Relaxed point defects in LiBaAs (P-6m2)

Each is one defect in a periodic cell, named by the atoms that it adds and removes. Nearby atoms may have rearranged, and its site needn't be the most stable one. Unless it was free, the lattice is the bulk crystal's, which may come from another functional.

One Ba vacancy (As16Ba15Li16, charge -2), relaxed in r2SCAN+rVV10:
47
Lattice="9.0122 7.8048 0 -9.0122 7.8048 0 0 7.8048 9.1426" pbc="T T T"
As -4.47 5.188 0.043
As 4.467 5.19 0.048
As -2.243 9.127 0.034
As 2.239 9.129 0.032
Li -2.268 11.722 0.049
Li 2.26 11.721 0.049
As -0.002 13.043 0.048
Li -0.001 0.191 0.143
Li -2.087 3.799 0.152
Li 2.081 3.801 0.157
Ba -2.199 6.467 2.281
Ba 2.199 6.466 2.28
Ba -4.587 10.371 2.288
Ba -0.001 10.418 2.28
Ba 4.584 10.373 2.276
Ba -2.263 14.404 2.281
Ba 2.262 14.4 2.282
Li -6.93 11.602 4.41
Li 6.93 11.604 4.406
Li 0 15.79 4.427
As -2.24 9.129 4.532
As 2.243 9.126 4.529
Li -2.261 11.722 4.514
Li 2.267 11.722 4.513
As -4.545 12.992 4.521
As 0.001 13.044 4.517
As 4.545 12.994 4.515
Li 0 7.843 4.601
Li 4.458 7.788 4.595
Li 4.554 15.592 4.605
As 0.002 5.294 4.674
As -2.329 16.864 4.691
As 2.331 16.857 4.697
Ba -2.264 14.29 6.837
Ba 2.263 14.286 6.842
Ba -0.003 18.219 6.834
Ba 0.003 10.415 6.871
Ba 4.507 10.436 6.852
Ba -4.509 10.453 6.852
Ba -6.751 14.29 6.871
Ba 6.751 14.286 6.866
As -0.004 13.098 9.029
As -6.685 16.866 9.015
As 6.68 16.859 9.008
Li -4.462 15.595 9.111
Li -0.001 15.648 9.104
Li 4.459 15.594 9.101
